Tetragonal Hf8NiCo3 from first principles

This crystal was built from Hf8NiCu3 (P4/mmm; itself a constructed crystal) by replacing Cu by Co.

How was it computed?
We optimised the atoms and lattice with plane-wave r2SCAN in VASP, keeping the symmetry. For comparison we relaxed it with PBEsol (VASP) and the machine-learned potential PET-OMat-S.

Computing times, on virtual CPUs of a shared Intel Xeon server
Method | k-points | One run
r2SCAN (VASP) | 11×11×2 | 24 min on 16 CPUs
PBEsol (VASP) | 11×11×2 | 12 min on 16 CPUs
PET-OMat-S | n/a | under 1 s on 1 CPU
One run is the wall time to compute the 12-atom cell from scratch, at fixed geometry with those k-points, plus any analysis of its bands, orbitals and charges, which differs between methods.

r2SCAN tends to overstate a metal's moments. The density of states is a broadened average over interpolated bands, and can be 20% or more from the value at the Fermi level itself. The spins were started parallel, and another order may lie lower.

Where are the atoms?
The crystal is tetragonal (P4/mmm). Its primitive cell in extended XYZ format, in Å:
12
Lattice="3.1679 0 0 0 3.1679 0 0 0 21.2948" pbc="T T T"
Ni 0 0 0
Co 0 0 10.647
Co 1.584 1.584 5.347
Co 1.584 1.584 15.948
Hf 0 0 3.7
Hf 0 0 17.595
Hf 0 0 6.918
Hf 0 0 14.377
Hf 1.584 1.584 1.607
Hf 1.584 1.584 19.688
Hf 1.584 1.584 9.039
Hf 1.584 1.584 12.256

What does the calculation predict?
Property | r2SCAN | PBEsol | PET-OMat-S
Formation energy (eV/atom) | −0.259 | −0.267 | −0.260
Spin moment per atom (μB) | 0.30 | 0.10 | n/a
Volume per atom (Å³) | 17.81 | 17.04 | 17.77
Bulk modulus (GPa) | n/a | n/a | 126
Density of states within 0.4 eV of E_F (states/eV per atom) | 0.83 | 1.03 | n/a

It has no band gap in r2SCAN, and the states at the Fermi level are mainly Hf d and Hf p.

What is known of its stability?
At 0 K, PET-OMat-S finds no imaginary vibration in a supercell of 48 atoms.